Relaxed surfaces of Cu3TaTeSe2S (Cm)

Miller indices refer to the conventional cell with roughly a = 8.1 Å, b = 8.2 Å, c = 5.8 Å, beta = 91.6°. A slab's termination, or an adsorbate's site, needn't be the most stable one. Unless it was free, the lattice is the bulk crystal's, which may come from another functional.

A (010) slab (9 Cu, 3 S, 6 Se, 3 Ta and 3 Te atoms), relaxed in r2SCAN+rVV10:
24
Lattice="5.6619 0 0 0.3087 7.9514 0 0 0 27.0102" pbc="T T F"
Se 1.539 3.997 7.488
Cu 2.72 2.022 7.744
Te 4.476 1.651 9.461
Cu 0.153 3.916 9.503
Ta 2.994 3.941 9.47
S 4.395 5.724 9.545
Cu 2.941 1.917 11.533
Se 1.601 3.934 11.48
Cu 3.129 5.88 11.459
Se 1.749 7.906 11.514
S 4.197 1.777 13.505
Te 4.672 5.687 13.505
Cu 0.315 7.938 13.505
Ta 3.151 7.856 13.505
Cu 2.941 1.917 15.477
Se 1.601 3.934 15.53
Se 1.749 7.906 15.497
Cu 3.129 5.88 15.552
Te 4.476 1.651 17.549
Cu 0.153 3.916 17.507
Ta 2.994 3.941 17.541
S 4.395 5.724 17.465
Cu 2.72 2.022 19.266
Se 1.539 3.997 19.522

A (010) slab (15 Cu, 5 S, 10 Se, 5 Ta and 5 Te atoms), relaxed in r2SCAN+rVV10 with the first 12 atoms held:
40
Lattice="5.6619 0 0 0.3087 7.9514 0 0 0 35.0111" pbc="T T F"
Cu 2.927 1.925 15.451
Se 1.572 3.948 15.512
Se 1.726 7.924 15.499
Cu 3.081 5.901 15.56
Te 4.483 1.713 17.506
Ta 2.975 3.89 17.506
Cu 5.8 3.957 17.506
S 4.341 5.753 17.506
Se 1.572 3.948 19.499
Cu 3.081 5.901 19.451
Se 1.726 7.924 19.512
Cu 2.927 1.925 19.56
Se 1.513 4.006 7.49
Cu 2.703 2.035 7.728
Te 4.449 1.648 9.449
Ta 2.968 3.938 9.472
Cu 5.789 3.912 9.503
S 4.369 5.719 9.56
Cu 2.912 1.903 11.518
Se 1.573 3.921 11.482
Cu 3.102 5.864 11.474
Se 1.723 7.891 11.514
S 4.175 1.775 13.483
Te 4.645 5.685 13.527
Ta 3.127 7.856 13.503
Cu 5.953 7.936 13.506
S 4.175 1.775 21.528
Te 4.645 5.685 21.484
Ta 3.127 7.856 21.508
Cu 5.953 7.936 21.505
Cu 2.912 1.903 23.493
Se 1.573 3.921 23.529
Cu 3.102 5.864 23.537
Se 1.723 7.891 23.498
Ta 2.968 3.938 25.539
Cu 5.789 3.912 25.508
S 4.369 5.719 25.452
Te 4.449 1.648 25.562
Cu 2.703 2.035 27.283
Se 1.513 4.006 27.521
